Relaxed point defects in WZn3N4 (Pmn21)

Each is one defect in a periodic cell, named by the atoms that it adds and removes. Nearby atoms may have rearranged, and its site needn't be the most stable one. Unless it was free, the lattice is the bulk crystal's, which may come from another functional.

W in place of one N atom (N31W9Zn24, charge +1), loosely relaxed in r2SCAN+rVV10:
64
Lattice="6.495 5.6169 -5.2936 6.495 -5.6169 -5.2936 -6.495 5.6169 -5.2936" pbc="T T T"
N 6.494 4.65 -14.003
Zn 4.936 3.626 -13.234
Zn 8.052 3.624 -13.235
W 3.352 6.636 -13.239
N 3.372 0.903 -11.374
N 9.618 0.904 -11.375
N 3.297 6.613 -11.374
N 4.972 3.776 -11.209
N 8.018 3.776 -11.209
N 1.532 9.465 -11.187
N 1.632 3.8 -11.102
N 6.495 0.739 -10.801
Zn 1.809 1.774 -10.693
Zn 4.902 1.889 -10.589
Zn 8.088 1.889 -10.59
Zn 3.299 4.715 -10.562
W 6.495 4.656 -10.555
Zn 1.659 7.536 -10.638
W 0 10.345 -10.561
W 0.001 3.241 -9.576
Zn 0.001 5.916 -8.784
N 6.495 4.653 -8.684
N -1.603 1.934 -8.582
N 1.602 1.933 -8.58
N 4.693 1.875 -8.553
N 8.297 1.876 -8.553
N -1.617 7.332 -8.621
N 1.617 7.331 -8.622
N 3.13 -0.784 -8.508
N 9.857 -0.783 -8.509
N 3.252 4.782 -8.527
N 6.494 -1.063 -8.331
Zn 6.495 1.193 -8.092
W -3.183 6.536 -7.953
W 3.184 6.536 -7.954
Zn 4.6 -1.953 -7.926
Zn 8.388 -1.953 -7.926
Zn -0.001 0.863 -7.853
W 3.144 1.019 -7.944
Zn 4.856 3.772 -7.9
Zn 8.134 3.772 -7.9
Zn -1.556 3.938 -7.721
Zn 1.558 3.937 -7.72
W 6.496 -0.851 -6.227
N 3.198 0.996 -6.08
N 6.495 1.003 -6.002
N 0 0.813 -5.866
N 4.963 3.848 -5.893
N 6.495 -4.689 -5.843
N 4.864 -1.816 -5.807
N -1.54 3.808 -5.716
N 1.541 3.807 -5.717
Zn 4.686 -3.843 -5.4
Zn 3.196 -0.902 -5.267
Zn 4.837 1.92 -5.344
Zn -1.6 1.865 -5.242
Zn 1.6 1.864 -5.242
Zn -3.268 4.682 -5.22
Zn 3.268 4.682 -5.221
W 0.001 4.624 -5.013
N 3.244 -0.834 -3.233
N -1.735 1.799 -3.22
N 1.734 1.799 -3.219
Zn 0 0.947 -2.619

W in place of one N atom (N31W9Zn24, charge +3, atomic moments summing to 1.8 μB), loosely relaxed in r2SCAN+rVV10:
64
Lattice="6.495 5.6169 -5.2936 6.495 -5.6169 -5.2936 -6.495 5.6169 -5.2936" pbc="T T T"
N 6.494 4.635 -14.014
Zn 4.903 3.719 -13.198
Zn 8.087 3.718 -13.199
W 3.335 6.64 -13.235
N 3.259 6.604 -11.377
N 4.957 3.781 -11.184
N 8.033 3.781 -11.184
N 1.53 9.456 -11.191
N 6.495 0.737 -11.107
N 1.568 3.745 -11.123
Zn 1.905 1.698 -10.71
Zn 4.92 1.89 -10.566
Zn 8.07 1.891 -10.566
Zn 3.257 4.69 -10.569
Zn 1.621 7.528 -10.585
W 0 10.346 -10.564
W 6.495 4.65 -10.537
W 0.001 3.028 -9.76
N 6.495 4.655 -8.665
N -1.599 1.916 -8.611
N 1.597 1.914 -8.611
N 4.709 1.884 -8.56
N 8.281 1.884 -8.559
N -1.638 7.423 -8.573
N 1.638 7.422 -8.573
N 3.175 -0.759 -8.532
N 9.813 -0.759 -8.531
N 3.142 4.756 -8.546
N 6.495 -1 -8.392
Zn 4.594 -1.986 -7.971
Zn 8.396 -1.987 -7.968
Zn 6.495 1.322 -8
W -3.168 6.52 -7.966
W 3.169 6.52 -7.966
W 3.16 1.023 -7.942
Zn 4.81 3.805 -7.911
Zn 8.18 3.806 -7.911
Zn 0 6.496 -7.894
Zn -0.001 0.835 -7.849
Zn -1.443 3.925 -7.788
Zn 1.444 3.925 -7.788
W 6.495 -0.85 -6.353
N 3.234 0.987 -6.083
N -3.063 6.463 -6.106
N 3.063 6.464 -6.106
N 6.493 0.939 -5.953
N 0 0.796 -5.871
N 4.965 3.84 -5.896
N 6.496 -4.653 -5.81
N 4.928 -1.871 -5.83
N -1.491 3.775 -5.751
N 1.492 3.774 -5.752
Zn 4.593 -3.923 -5.417
Zn 3.237 -0.928 -5.276
Zn -1.6 1.827 -5.253
Zn 1.599 1.826 -5.253
Zn 4.871 1.912 -5.292
Zn -3.247 4.627 -5.25
Zn 3.247 4.627 -5.25
W 0.001 4.652 -5.066
N 3.354 -0.861 -3.253
N -1.74 1.767 -3.226
N 1.74 1.767 -3.225
Zn 0 0.944 -2.609

W in place of one N atom (N31W9Zn24, charge +5, atomic moments summing to 1.8 μB), loosely relaxed in r2SCAN+rVV10:
64
Lattice="6.495 5.6169 -5.2936 6.495 -5.6169 -5.2936 -6.495 5.6169 -5.2936" pbc="T T T"
N 6.494 4.599 -14.013
Zn 4.888 3.727 -13.189
Zn 8.101 3.726 -13.19
W 3.338 6.645 -13.231
N 3.384 0.889 -11.395
N 9.606 0.89 -11.395
N 3.249 6.564 -11.384
N 4.929 3.777 -11.176
N 8.061 3.777 -11.178
N 1.535 9.394 -11.195
N 6.495 0.78 -11.106
Zn 1.757 1.742 -10.957
N 1.406 3.778 -10.938
Zn 1.622 7.486 -10.581
W 0 10.273 -10.576
Zn 4.874 1.894 -10.55
Zn 8.115 1.895 -10.55
W 6.495 4.619 -10.54
Zn 3.234 4.669 -10.545
W 0.002 2.893 -9.414
N 6.495 4.6 -8.679
N -1.55 1.933 -8.589
N 1.55 1.931 -8.588
N -1.654 7.43 -8.574
N 1.654 7.429 -8.575
N 3.161 -0.741 -8.538
N 9.827 -0.741 -8.537
N 4.702 1.865 -8.548
N 8.288 1.865 -8.547
N 3.142 4.757 -8.525
N 6.494 -0.978 -8.384
Zn 4.618 -1.964 -8.246
Zn 8.371 -1.964 -8.245
Zn 6.495 1.389 -7.982
W -3.177 6.526 -7.967
W 3.178 6.526 -7.967
W 3.159 1.027 -7.937
Zn 4.805 3.801 -7.903
Zn 8.186 3.802 -7.904
Zn -0.001 0.718 -7.804
Zn 0 6.717 -7.809
Zn -1.487 4.005 -7.692
Zn 1.488 4.006 -7.692
W 6.497 -0.875 -6.4
N 3.245 0.947 -6.09
N 6.494 0.894 -5.974
N 6.494 -4.772 -5.892
N 0 0.778 -5.851
N 4.96 3.777 -5.901
Zn 4.737 -3.876 -5.658
N -1.51 3.802 -5.682
N 1.51 3.802 -5.682
N 5.089 -1.839 -5.646
Zn 3.26 -0.948 -5.252
Zn -1.602 1.812 -5.292
Zn 1.602 1.812 -5.291
Zn 4.872 1.87 -5.287
Zn -3.312 4.677 -5.266
Zn 3.311 4.677 -5.267
W 0 4.702 -5.077
N 3.354 -0.86 -3.231
N -1.723 1.76 -3.244
N 1.723 1.76 -3.241
Zn -0.001 0.886 -2.685

W in place of one N atom (N31W9Zn24, charge +7), loosely relaxed in r2SCAN+rVV10:
64
Lattice="6.495 5.6169 -5.2936 6.495 -5.6169 -5.2936 -6.495 5.6169 -5.2936" pbc="T T T"
N 6.495 4.541 -13.97
Zn 4.833 3.692 -13.168
Zn 8.156 3.691 -13.169
W 3.296 6.587 -13.191
Zn 1.734 1.96 -11.562
N 3.367 0.908 -11.438
N 9.623 0.908 -11.438
N 3.224 6.55 -11.346
N 6.495 0.845 -11.195
N 4.948 3.745 -11.165
N 8.042 3.745 -11.166
N 1.505 9.482 -11.157
N 1.405 3.756 -10.862
Zn 3.283 4.652 -10.57
Zn 1.622 7.561 -10.626
Zn 4.865 1.856 -10.513
Zn 8.125 1.856 -10.513
W 6.496 4.555 -10.477
W 0 4.864 -10.475
W 0.001 10.342 -10.513
W 0.001 2.269 -9.467
N 6.494 -0.856 -8.704
N 6.495 4.555 -8.613
N 3.215 4.745 -8.567
N -1.662 7.428 -8.623
N 1.661 7.426 -8.622
N 3.191 -0.77 -8.517
N 9.799 -0.77 -8.516
N 4.719 1.821 -8.505
N 8.271 1.821 -8.505
N -1.482 1.85 -8.452
N 1.48 1.849 -8.449
Zn 4.848 -1.768 -8.236
Zn 8.142 -1.767 -8.234
W -3.168 6.517 -8.002
W 3.167 6.516 -8.002
W 3.199 0.969 -7.898
Zn 6.495 1.026 -7.949
Zn 4.839 3.738 -7.865
Zn 8.152 3.737 -7.866
Zn -1.63 3.894 -7.822
Zn 1.631 3.893 -7.822
Zn -0.001 6.862 -7.797
Zn -0.001 0.51 -7.527
Zn 4.762 -3.657 -6.267
N 3.27 0.933 -6.053
N 6.495 0.907 -5.952
N -1.552 3.807 -5.859
N 1.553 3.807 -5.859
N 4.991 3.866 -5.862
N 6.496 -4.558 -5.679
N 5.091 -1.86 -5.569
N 0 0.785 -5.636
Zn 3.212 -0.965 -5.277
Zn -1.657 1.904 -5.298
Zn 1.656 1.905 -5.299
Zn 4.873 1.945 -5.333
Zn -3.278 4.718 -5.268
W 0.001 4.716 -5.281
Zn 3.277 4.718 -5.267
N 3.281 -0.871 -3.273
Zn 0 0.912 -3.125
N -1.722 1.878 -3.149
N 1.722 1.879 -3.15

W in place of one N atom (N31W9Zn24, charge -1), loosely relaxed in r2SCAN+rVV10:
64
Lattice="6.495 5.6169 -5.2936 6.495 -5.6169 -5.2936 -6.495 5.6169 -5.2936" pbc="T T T"
N 6.495 4.59 -14.012
W 3.315 6.631 -13.252
Zn 4.896 3.643 -13.197
Zn 8.095 3.643 -13.197
N 1.685 3.756 -11.464
N 3.215 0.945 -11.367
N 9.774 0.941 -11.371
N 3.271 6.57 -11.397
N 6.495 0.796 -11.244
N 4.972 3.744 -11.182
N 8.021 3.743 -11.182
N 1.525 9.334 -11.215
Zn 1.602 1.945 -10.692
Zn 4.884 1.813 -10.61
Zn 8.109 1.812 -10.612
Zn 3.215 4.637 -10.609
W 6.496 4.635 -10.562
Zn 1.605 7.406 -10.563
W -0.015 3.263 -8.767
N 6.495 -0.835 -8.731
N 6.495 4.644 -8.704
N 4.773 1.809 -8.561
N 8.219 1.808 -8.563
N -1.62 1.967 -8.571
N 1.622 1.986 -8.556
N 3.426 4.87 -8.593
N 3.092 -0.743 -8.547
N 9.894 -0.749 -8.547
N -1.711 7.371 -8.546
N 1.712 7.371 -8.548
Zn 0.003 6.016 -8.219
Zn 4.805 -1.769 -8.111
Zn 8.179 -1.769 -8.104
W 3.181 1.021 -7.955
W 3.32 6.62 -7.952
Zn 0.01 0.728 -7.868
Zn 4.908 3.704 -7.932
Zn 8.083 3.703 -7.934
Zn 6.496 0.954 -7.812
Zn -1.898 4.198 -7.591
Zn 1.894 4.172 -7.604
N 4.81 -1.86 -6.176
N 3.226 0.955 -6.101
N 6.498 -4.869 -5.939
N 0.001 0.795 -5.895
N 4.972 3.718 -5.92
N 6.495 0.778 -5.797
N -1.645 3.813 -5.678
N 1.646 3.81 -5.683
W 6.495 -1.164 -5.512
Zn 4.893 -3.675 -5.413
Zn 3.283 -0.979 -5.315
Zn 4.891 1.791 -5.266
Zn -1.618 1.863 -5.32
Zn 1.618 1.863 -5.317
W 6.496 4.618 -5.303
W 0.002 4.69 -5.276
Zn -3.376 4.713 -5.228
Zn 3.373 4.711 -5.231
N 3.065 -0.74 -3.298
N -1.66 1.89 -3.309
N 1.657 1.894 -3.307
Zn -0.001 0.957 -2.67
W 3.172 1.009 -2.654

W in place of one N atom (N31W9Zn24, charge -3), loosely relaxed in r2SCAN+rVV10:
64
Lattice="6.495 5.6169 -5.2936 6.495 -5.6169 -5.2936 -6.495 5.6169 -5.2936" pbc="T T T"
N 6.391 4.707 -14.101
Zn 4.861 3.704 -13.258
Zn 8.05 3.839 -13.316
W 3.155 6.54 -13.139
N 9.836 1.052 -11.268
N 7.981 3.796 -11.285
N 3.189 6.527 -11.265
N 1.516 9.331 -11.272
N 6.503 0.845 -11.185
N 1.448 3.691 -11.197
N 4.92 3.751 -11.244
Zn 1.717 1.192 -10.746
Zn 4.803 1.86 -10.593
Zn 8.141 1.902 -10.588
W 6.452 4.66 -10.638
Zn 3.212 4.572 -10.513
Zn 1.574 7.448 -10.511
W 1.411 2.945 -9.198
N 6.52 4.661 -8.77
N 3.097 -0.69 -8.688
N -0.008 4.552 -8.707
N 6.416 -0.909 -8.623
N 8.147 1.822 -8.563
N 4.835 1.851 -8.602
N -1.674 7.422 -8.64
N -1.867 1.814 -8.465
N 3.427 5.013 -8.51
N 1.675 7.49 -8.503
N 9.705 -0.86 -8.435
W 3.109 1.18 -8.138
Zn 4.695 -1.704 -7.977
Zn 0.113 1.09 -8.027
Zn 4.927 3.73 -8.019
Zn 8.145 3.734 -7.994
Zn 0.018 6.446 -7.954
Zn 8.058 -1.918 -7.884
Zn 6.45 0.976 -7.88
Zn -1.6 3.715 -7.91
W 3.287 6.715 -7.857
Zn 2.437 3.691 -7.191
N -3.06 6.346 -6.262
N 3.091 1.065 -6.193
N 4.796 -1.799 -5.988
N 4.804 3.72 -5.971
N -0.072 0.802 -5.934
N 6.489 0.862 -5.884
N -1.495 3.736 -5.899
N 1.581 3.9 -5.516
Zn 3.156 -0.84 -5.445
Zn 4.787 1.788 -5.39
W 6.407 4.533 -5.38
W 6.348 -0.974 -5.345
Zn -1.664 1.841 -5.292
Zn 1.528 1.867 -5.292
Zn -3.245 4.516 -5.323
W -0.03 4.727 -5.196
Zn 5.149 -3.649 -5.148
Zn 3.359 4.873 -5.094
N 3.246 -0.867 -3.407
N 1.676 1.804 -3.26
N -1.706 1.987 -3.276
W 3.276 0.891 -2.786
Zn -0.065 0.966 -2.751
N -0.105 0.62 -0.783

W in place of one N atom (N31W9Zn24, charge +2, atomic moments summing to 0.9 μB), loosely relaxed in r2SCAN+rVV10:
64
Lattice="6.495 5.6169 -5.2936 6.495 -5.6169 -5.2936 -6.495 5.6169 -5.2936" pbc="T T T"
N 6.494 4.653 -14.01
Zn 4.94 3.634 -13.23
Zn 8.049 3.633 -13.231
W 3.362 6.646 -13.241
N 3.392 0.894 -11.38
N 9.598 0.895 -11.38
N 3.29 6.611 -11.382
N 4.966 3.778 -11.207
N 8.024 3.778 -11.208
N 1.536 9.472 -11.193
N 1.602 3.783 -11.085
N 6.496 0.732 -10.798
Zn 1.823 1.746 -10.71
Zn 4.909 1.892 -10.588
Zn 8.082 1.893 -10.588
Zn 3.29 4.704 -10.565
W 6.495 4.652 -10.555
Zn 1.665 7.553 -10.641
W 0 10.348 -10.567
W 0.002 3.25 -9.634
Zn -0.001 5.976 -8.789
N 6.495 4.655 -8.682
N -1.582 1.969 -8.595
N 1.584 1.966 -8.595
N -1.608 7.342 -8.624
N 1.606 7.34 -8.624
N 3.137 -0.768 -8.504
N 9.85 -0.767 -8.503
N 4.685 1.883 -8.548
N 8.307 1.884 -8.548
N 3.19 4.761 -8.526
N 6.495 -1.058 -8.322
Zn 6.496 1.24 -8.099
W -3.16 6.523 -7.957
W 3.16 6.523 -7.957
Zn 4.591 -1.965 -7.929
Zn 8.398 -1.965 -7.927
Zn 0 0.866 -7.86
W 3.135 1.029 -7.948
Zn 4.839 3.793 -7.908
Zn 8.152 3.793 -7.909
Zn -1.541 3.897 -7.673
Zn 1.541 3.895 -7.672
W 6.495 -0.826 -6.267
N 3.204 0.994 -6.088
N 6.494 1.013 -6
N 0 0.805 -5.872
N 4.96 3.856 -5.899
N 6.495 -4.681 -5.847
N 4.892 -1.833 -5.795
N -1.536 3.79 -5.691
N 1.538 3.789 -5.69
Zn 4.672 -3.868 -5.418
Zn 3.205 -0.912 -5.273
Zn 4.828 1.937 -5.348
Zn -1.595 1.84 -5.229
Zn 1.595 1.84 -5.228
Zn -3.265 4.678 -5.218
Zn 3.265 4.679 -5.218
W 0.001 4.622 -4.999
N 3.306 -0.856 -3.234
N -1.751 1.782 -3.211
N 1.75 1.783 -3.208
Zn -0.001 0.946 -2.62

W in place of one N atom (N31W9Zn24, charge +4, atomic moments summing to 0.9 μB), loosely relaxed in r2SCAN+rVV10:
64
Lattice="6.495 5.6169 -5.2936 6.495 -5.6169 -5.2936 -6.495 5.6169 -5.2936" pbc="T T T"
N 6.494 4.609 -14.005
Zn 4.886 3.732 -13.189
Zn 8.103 3.731 -13.191
W 3.322 6.629 -13.213
N 3.256 6.597 -11.36
N 4.961 3.782 -11.178
N 8.03 3.781 -11.179
N 1.521 9.472 -11.184
N 6.496 0.748 -11.124
N 1.519 3.787 -11.002
Zn 1.983 1.626 -10.643
Zn 11.003 1.649 -10.641
Zn 3.268 4.679 -10.565
Zn 1.612 7.529 -10.597
Zn 4.929 1.898 -10.549
Zn 8.063 1.898 -10.548
W 6.497 4.655 -10.52
W 0 10.358 -10.541
W 0.004 2.978 -9.91
N -1.601 1.881 -8.614
N 1.601 1.875 -8.619
N 4.701 1.898 -8.553
N 8.292 1.9 -8.552
N 6.496 4.67 -8.644
N -1.651 7.441 -8.587
N 1.649 7.438 -8.587
N 3.186 -0.761 -8.541
N 9.805 -0.758 -8.539
N 3.115 4.75 -8.545
N 6.497 -0.999 -8.441
Zn 8.386 -1.98 -8.054
Zn 4.597 -1.987 -8.034
Zn 6.497 1.394 -8.016
W -3.157 6.511 -7.968
W 3.157 6.509 -7.966
W 3.176 1.011 -7.923
Zn 4.799 3.825 -7.906
Zn 8.194 3.827 -7.907
Zn -0.001 0.824 -7.839
Zn 1.434 3.846 -7.839
Zn -1.427 3.853 -7.843
Zn -0.001 6.686 -7.825
W 6.491 -0.831 -6.443
N 3.236 0.98 -6.069
N -3.019 6.446 -6.113
N 3.023 6.448 -6.111
N 6.491 0.938 -5.995
N 0 0.791 -5.866
N 4.974 3.855 -5.889
N -1.487 3.755 -5.793
N 1.49 3.755 -5.791
N 6.493 -4.582 -5.707
N 4.971 -1.839 -5.741
Zn 3.229 -0.936 -5.274
Zn 4.878 1.913 -5.303
Zn -3.232 4.604 -5.266
Zn 3.235 4.608 -5.265
Zn -1.597 1.817 -5.241
Zn 1.596 1.816 -5.241
W 0.001 4.648 -5.121
N 3.383 -0.864 -3.256
N -1.734 1.759 -3.2
N 1.731 1.762 -3.196
Zn -0.002 0.953 -2.586

W in place of one N atom (N31W9Zn24, charge +6, atomic moments summing to 0.9 μB), loosely relaxed in r2SCAN+rVV10:
64
Lattice="6.495 5.6169 -5.2936 6.495 -5.6169 -5.2936 -6.495 5.6169 -5.2936" pbc="T T T"
N 6.489 4.598 -14.011
Zn 4.895 3.728 -13.173
Zn 8.102 3.727 -13.189
W 3.351 6.648 -13.219
N 3.393 0.887 -11.394
N 9.613 0.906 -11.401
N 3.229 6.546 -11.384
N 4.912 3.779 -11.168
N 8.048 3.776 -11.177
N 1.523 9.388 -11.191
N 6.504 0.789 -11.093
Zn 1.755 1.767 -11.058
N 1.356 3.761 -10.803
Zn 1.605 7.489 -10.578
W -0.005 10.278 -10.574
Zn 4.866 1.898 -10.538
Zn 8.139 1.905 -10.538
Zn 3.22 4.646 -10.518
W 6.485 4.607 -10.532
W -0.039 2.824 -9.427
N 6.494 4.579 -8.672
N 1.538 1.932 -8.567
N -1.472 1.978 -8.551
N -1.653 7.441 -8.574
N 1.642 7.432 -8.579
N 3.152 -0.736 -8.542
N 9.84 -0.712 -8.538
N 4.706 1.86 -8.539
N 8.301 1.855 -8.529
N 3.119 4.733 -8.501
Zn 8.379 -1.955 -8.374
N 6.506 -0.984 -8.372
Zn 4.614 -1.955 -8.335
Zn 6.498 1.38 -7.981
W -3.167 6.529 -7.966
W 3.151 6.514 -7.975
W 3.155 1.029 -7.938
Zn 4.805 3.791 -7.895
Zn 8.188 3.801 -7.896
Zn 0.063 0.683 -7.764
Zn -0.004 6.781 -7.773
Zn 1.51 3.922 -7.654
Zn -1.458 4.062 -7.673
W 6.487 -0.905 -6.391
N 3.247 0.945 -6.089
Zn 4.783 -3.797 -5.961
N 6.483 0.86 -5.968
N 6.5 -4.764 -5.895
N 4.959 3.779 -5.892
N -0.007 0.776 -5.823
N -1.513 3.806 -5.661
N 5.056 -1.822 -5.641
N 1.518 3.801 -5.638
Zn -1.608 1.81 -5.293
Zn 1.61 1.791 -5.286
Zn 4.866 1.871 -5.286
Zn -3.332 4.686 -5.271
Zn 3.328 4.712 -5.285
Zn 3.238 -0.942 -5.246
W -0.001 4.713 -5.066
N 3.364 -0.865 -3.22
N -1.732 1.752 -3.224
N 1.726 1.762 -3.221
Zn 0.012 0.862 -2.729

W in place of one N atom (N31W9Zn24, charge -2, atomic moments summing to 0.9 μB), loosely relaxed in r2SCAN+rVV10:
64
Lattice="6.495 5.6169 -5.2936 6.495 -5.6169 -5.2936 -6.495 5.6169 -5.2936" pbc="T T T"
N 6.387 4.682 -14.095
Zn 8.045 3.822 -13.305
Zn 4.844 3.704 -13.241
W 3.164 6.551 -13.152
N 9.839 1.044 -11.278
N 7.975 3.79 -11.28
N 3.195 6.561 -11.281
N 1.517 9.336 -11.263
N 6.515 0.843 -11.184
N 1.479 3.697 -11.176
N 4.902 3.748 -11.222
Zn 1.727 1.171 -10.739
Zn 4.829 1.846 -10.599
Zn 8.151 1.899 -10.585
W 6.447 4.653 -10.63
Zn 3.217 4.65 -10.539
Zn 1.571 7.453 -10.515
W 1.347 2.952 -9.216
N 6.524 4.659 -8.766
N 3.085 -0.69 -8.681
N -0.002 4.596 -8.731
N 6.414 -0.902 -8.623
N 8.146 1.824 -8.559
N 4.784 1.852 -8.599
N -1.677 7.425 -8.633
N -1.838 1.807 -8.474
N 3.437 5.006 -8.529
N 1.688 7.486 -8.51
N 9.7 -0.851 -8.433
W 3.096 1.146 -8.103
Zn 4.697 -1.708 -7.99
Zn 0.109 1.033 -8.022
Zn 4.932 3.735 -8.012
Zn 8.147 3.737 -7.987
Zn 8.06 -1.918 -7.881
Zn 6.438 0.987 -7.897
Zn -1.598 3.718 -7.922
Zn 0.022 6.478 -7.943
W 3.294 6.707 -7.864
Zn 2.409 3.709 -7.224
N -3.053 6.349 -6.254
N 3.091 1.049 -6.182
N 4.8 -1.797 -6
N 4.812 3.718 -5.971
N -0.067 0.794 -5.932
N 6.483 0.861 -5.887
N -1.487 3.744 -5.909
N 1.588 3.894 -5.524
W 6.34 -0.965 -5.363
Zn 3.147 -0.862 -5.426
Zn 4.782 1.794 -5.375
W 6.409 4.533 -5.371
Zn -1.649 1.851 -5.295
Zn 1.524 1.867 -5.286
Zn -3.236 4.51 -5.324
Zn 5.129 -3.659 -5.166
W -0.023 4.725 -5.197
Zn 3.359 4.861 -5.098
N 3.256 -0.872 -3.401
N 1.681 1.801 -3.252
N -1.703 1.985 -3.278
W 3.278 0.89 -2.778
Zn -0.06 0.965 -2.745
N -0.094 0.623 -0.774

W in place of one Zn atom (N32W9Zn23, charge +4), loosely relaxed in r2SCAN+rVV10:
64
Lattice="6.495 5.6169 -5.2936 6.495 -5.6169 -5.2936 -6.495 5.6169 -5.2936" pbc="T T T"
N 6.508 4.622 -14.043
Zn 4.853 3.745 -13.227
Zn 8.124 3.727 -13.19
N 9.755 0.945 -11.367
N 3.234 6.571 -11.362
N 3.166 1.017 -11.269
N 6.485 0.798 -11.222
N 1.561 3.664 -11.217
N 4.967 3.763 -11.209
N 8.036 3.768 -11.184
N 1.523 9.406 -11.188
Zn 8.11 1.846 -10.581
W 1.622 1.876 -10.635
Zn 3.346 4.739 -10.569
W 6.505 4.658 -10.578
Zn 1.625 7.472 -10.556
W 0.001 10.276 -10.586
Zn 4.995 1.897 -10.534
N 1.657 1.852 -8.751
N 6.488 -0.962 -8.716
N -0.043 4.674 -8.749
N 6.489 4.66 -8.704
N 9.763 -0.81 -8.566
N -1.705 1.839 -8.557
N 8.201 1.833 -8.556
N 3.234 4.785 -8.567
N -1.725 7.439 -8.563
N 3.25 -0.802 -8.53
N 4.792 1.809 -8.536
N 1.714 7.456 -8.547
Zn 8.154 -1.84 -8.087
Zn 4.873 -1.873 -7.931
Zn -0.089 0.896 -7.906
W 3.267 0.944 -7.949
Zn 6.522 0.932 -7.938
W 9.734 0.951 -7.935
Zn -1.64 3.741 -7.923
Zn 8.106 3.732 -7.947
Zn 1.61 3.843 -7.908
Zn 4.86 3.753 -7.93
Zn 0.012 6.576 -7.942
W 3.251 6.565 -7.938
N 3.262 0.959 -6.111
N 6.582 -4.672 -5.89
N 4.941 -1.792 -5.903
N 0.021 0.808 -5.921
N 6.5 0.811 -5.908
N -1.556 3.784 -5.912
N 1.534 3.762 -5.922
N 4.978 3.788 -5.903
Zn 4.76 -3.675 -5.251
Zn 3.211 -0.932 -5.293
W 6.463 -0.928 -5.293
Zn -1.615 1.863 -5.303
Zn 1.61 1.868 -5.329
Zn 4.885 1.873 -5.305
W -0.01 4.659 -5.293
Zn 3.244 4.674 -5.297
Zn -3.235 4.546 -5.224
N 1.73 1.824 -3.261
N -1.716 1.85 -3.268
N 3.239 -0.795 -3.248
Zn -0.027 0.95 -2.798
W 3.254 0.948 -2.669

W in place of one Zn atom (N32W9Zn23, charge +3, atomic moments summing to 0.9 μB), loosely relaxed in r2SCAN+rVV10:
64
Lattice="6.495 5.6169 -5.2936 6.495 -5.6169 -5.2936 -6.495 5.6169 -5.2936" pbc="T T T"
N 6.501 4.629 -14.021
Zn 4.852 3.744 -13.222
Zn 8.124 3.734 -13.198
N 9.755 0.948 -11.358
N 3.246 6.577 -11.361
N 3.193 0.99 -11.34
N 6.49 0.801 -11.222
N 1.613 3.712 -11.172
N 4.971 3.759 -11.204
N 8.039 3.771 -11.188
N 1.532 9.389 -11.192
W 1.641 1.877 -10.602
Zn 4.955 1.873 -10.559
Zn 8.111 1.853 -10.579
Zn 3.341 4.735 -10.561
W 6.505 4.657 -10.574
Zn 1.627 7.467 -10.558
W 0.007 10.252 -10.57
N -0.039 4.68 -8.756
N 6.491 -0.961 -8.714
N 1.603 1.86 -8.663
N 6.492 4.658 -8.701
N 3.239 -0.797 -8.552
N 9.753 -0.813 -8.556
N -1.721 1.843 -8.567
N 4.775 1.822 -8.554
N 8.195 1.833 -8.554
N 3.24 4.794 -8.551
N -1.719 7.447 -8.581
N 1.712 7.454 -8.544
Zn 8.146 -1.847 -8.038
Zn 6.504 0.942 -7.951
W 3.238 0.956 -7.967
Zn 4.861 -1.867 -7.945
Zn -0.09 0.917 -7.901
W 9.732 0.953 -7.933
Zn -1.64 3.745 -7.933
Zn 8.115 3.737 -7.943
Zn 1.607 3.835 -7.909
Zn 4.863 3.752 -7.929
Zn 0.004 6.578 -7.947
W 3.252 6.568 -7.93
N 3.253 0.96 -6.124
N 6.581 -4.733 -5.881
N 4.958 -1.806 -5.916
N 0.013 0.807 -5.908
N 6.5 0.809 -5.921
N -1.55 3.785 -5.917
N 1.536 3.768 -5.915
N 4.969 3.788 -5.904
Zn 4.805 -3.701 -5.271
Zn 3.228 -0.939 -5.314
W 6.481 -0.933 -5.303
Zn -1.612 1.868 -5.291
Zn 1.609 1.867 -5.324
Zn 4.879 1.87 -5.32
Zn -3.238 4.591 -5.258
W -0.006 4.661 -5.292
Zn 3.246 4.674 -5.287
N 3.24 -0.806 -3.277
N -1.711 1.846 -3.261
N 1.715 1.832 -3.271
Zn -0.022 0.943 -2.742
W 3.251 0.947 -2.7
